Relaxed crystal structures

Bi2MoO6 (Pca21), relaxed in r2SCAN+U:
{"group": "Pca2_1", "cell": {"a": 5.533, "b": 16.343, "c": 5.546}, "sites": [["Bi", "4a", 0.5254, 0.4228, 0.9688], ["Bi", "4a", 0.4767, 0.0771, 0.9814], ["Mo", "4a", 0.0071, 0.2496, 0.0015], ["O", "4a", 0.0726, 0.143, 0.0971], ["O", "4a", 0.2644, 0.9998, 0.27], ["O", "4a", 0.2352, 0.4999, 0.2555], ["O", "4a", 0.6989, 0.228, 0.2678], ["O", "4a", 0.2232, 0.2712, 0.3428], ["O", "4a", 0.5814, 0.3555, 0.5807]]}

WMoO6 (P1), relaxed in r2SCAN+U:
{"group": "P1", "cell": {"a": 5.291, "b": 5.196, "c": 7.746, "alpha": 90.24, "beta": 88.45, "gamma": 89.84}, "sites": [["Mo", "1a", 0.05, 0, 0.022], ["Mo", "1a", 0.5515, 0.4836, 0.95], ["W", "1a", 0.0047, -0.0092, 0.523], ["W", "1a", 0.5111, 0.4892, 0.449], ["O", "1a", 0.2184, 0.2929, 0.0275], ["O", "1a", 0.8025, 0.7038, 0.9452], ["O", "1a", 0.2994, 0.7867, 0.9608], ["O", "1a", 0.7157, 0.1982, 0.0104], ["O", "1a", 0.2907, 0.2203, 0.4484], ["O", "1a", 0.7273, 0.7826, 0.523], ["O", "1a", 0.2351, 0.7226, 0.5146], ["O", "1a", 0.7981, 0.2843, 0.4581], ["O", "1a", 0.0059, 0.9301, 0.2398], ["O", "1a", 0.0178, 0.0672, 0.7422], ["O", "1a", 0.524, 0.5647, 0.2296], ["O", "1a", 0.5038, 0.4295, 0.7317]]}

WMoO6 (Pc), relaxed in r2SCAN+U:
{"group": "Pn", "cell": {"a": 5.332, "b": 5.374, "c": 7.525, "beta": 89.61}, "sites": [["Mo", "2a", 0.025, 0.2562, 0.036], ["W", "2a", 0.5138, 0.7456, 0.0473], ["O", "2a", 0.1971, 0.5323, 0.9915], ["O", "2a", 0.7575, 0.9693, 0.0524], ["O", "2a", 0.2585, 0.0302, 0.9919], ["O", "2a", 0.6961, 0.4686, 0.053], ["O", "2a", 0.0333, 0.2564, 0.2713], ["O", "2a", 0.9134, 0.2429, 0.7756]]}

WMoO6 (C2), relaxed in r2SCAN+U:
{"group": "I2", "cell": {"a": 5.384, "b": 5.53, "c": 7.331, "beta": 90.06}, "sites": [["Mo", "2a", 0, 0.052, 0], ["W", "2b", 0, 0.0511, 0.5], ["O", "4c", 0.2466, 0.2524, 0.9665], ["O", "4c", 0.2524, 0.7531, 0.9654], ["O", "4c", 0.0639, 0.9895, 0.2495]]}

Na2TiMoO6 (R3), relaxed in r2SCAN+U:
{"group": "R3", "cell": {"a": 5.39, "c": 13.436}, "sites": [["Na", "3a", 0, 0, 0.272], ["Na", "3a", 0, 0, 0.7686], ["Ti", "3a", 0, 0, 0.0177], ["Mo", "3a", 0, 0, 0.5128], ["O", "9b", 0.107, 0.3389, 0.082], ["O", "9b", 0.671, 0.8974, 0.5797]]}

Li2HfMoO6 (R3), relaxed in r2SCAN+U:
{"group": "R3", "cell": {"a": 5.151, "c": 13.835}, "sites": [["Li", "3a", 0, 0, 0.282], ["Li", "3a", 0, 0, 0.7673], ["Hf", "3a", 0, 0, 0.9924], ["Mo", "3a", 0, 0, 0.4891], ["O", "9b", 0.0488, 0.3619, 0.0598], ["O", "9b", 0.673, 0.9611, 0.5544]]}

Li2TiMoO6 (R3), relaxed in r2SCAN+U:
{"group": "R3", "cell": {"a": 5.051, "c": 13.596}, "sites": [["Li", "3a", 0, 0, 0.282], ["Li", "3a", 0, 0, 0.7688], ["Ti", "3a", 0, 0, 0.997], ["Mo", "3a", 0, 0, 0.4925], ["O", "9b", 0.0503, 0.3461, 0.0569], ["O", "9b", 0.6661, 0.9555, 0.5549]]}

Na2TiMoO6 (R3), relaxed in r2SCAN:
{"group": "R3", "cell": {"a": 5.391, "c": 13.446}, "sites": [["Na", "3a", 0, 0, 0.272], ["Na", "3a", 0, 0, 0.7685], ["Ti", "3a", 0, 0, 0.0182], ["Mo", "3a", 0, 0, 0.513], ["O", "9b", 0.1077, 0.3385, 0.0816], ["O", "9b", 0.6708, 0.8966, 0.5793]]}

K2TiMoO6 (I4mm), relaxed in r2SCAN:
{"group": "I4mm", "cell": {"a": 5.459, "c": 8.406}, "sites": [["K", "4b", 0, 0.5, 0.27], ["Ti", "2a", 0, 0, 0.0363], ["Mo", "2a", 0, 0, 0.5294], ["O", "8c", 0.255, 0.255, 0.0022], ["O", "2a", 0, 0, 0.2424], ["O", "2a", 0, 0, 0.7384]]}

Na2VMoO6 (P1), relaxed in r2SCAN+U:
{"group": "P1", "cell": {"a": 5.448, "b": 5.43, "c": 5.341, "alpha": 60.46, "beta": 60.54, "gamma": 58.35}, "sites": [["Na", "1a", 0.275, 0.275, 0.26], ["Na", "1a", 0.7512, 0.7951, 0.7614], ["V", "1a", 0.0077, 0.0503, 0.9985], ["Mo", "1a", 0.5231, 0.532, 0.4993], ["O", "1a", 0.7079, 0.2159, 0.3272], ["O", "1a", 0.2829, 0.7751, 0.2388], ["O", "1a", 0.1596, 0.3183, 0.7892], ["O", "1a", 0.2639, 0.7986, 0.7321], ["O", "1a", 0.6894, 0.2363, 0.8195], ["O", "1a", 0.8084, 0.6878, 0.277]]}

NaTaMoO6 (P1), relaxed in r2SCAN+U:
{"group": "P1", "cell": {"a": 5.46, "b": 5.408, "c": 7.759, "alpha": 90.2, "beta": 89.2, "gamma": 91.22}, "sites": [["Na", "1a", 0.545, 0, 0.272], ["Na", "1a", 0.5512, 0.0011, 0.7708], ["Mo", "1a", 0.04, 0.0057, 0.0174], ["Mo", "1a", 0.5349, 0.4928, 0.5158], ["Ta", "1a", 0.5411, 0.5052, 0.0202], ["Ta", "1a", 0.0344, -0.0063, 0.5216], ["O", "1a", 0.2268, 0.2864, 0.0234], ["O", "1a", 0.7887, 0.7456, 0.9692], ["O", "1a", 0.2914, 0.8005, 0.9802], ["O", "1a", 0.7237, 0.2179, 0.0254], ["O", "1a", 0.7251, 0.7951, 0.5238], ["O", "1a", 0.3, 0.2398, 0.4702], ["O", "1a", 0.785, 0.2927, 0.4765], ["O", "1a", 0.2502, 0.7382, 0.5255], ["O", "1a", 0.0061, 0.9648, 0.2461], ["O", "1a", 0.0136, 0.0615, 0.7558], ["O", "1a", 0.512, 0.4598, 0.7457], ["O", "1a", 0.5196, 0.5657, 0.2553]]}

Ag2TiMoO6 (R3), relaxed in r2SCAN+U:
{"group": "R3", "cell": {"a": 5.452, "c": 13.614}, "sites": [["Ag", "3a", 0, 0, 0.268], ["Ag", "3a", 0, 0, 0.7614], ["Ti", "3a", 0, 0, 0.0238], ["Mo", "3a", 0, 0, 0.5185], ["O", "9b", 0.1093, 0.3367, 0.0874], ["O", "9b", 0.6734, 0.8934, 0.5846]]}
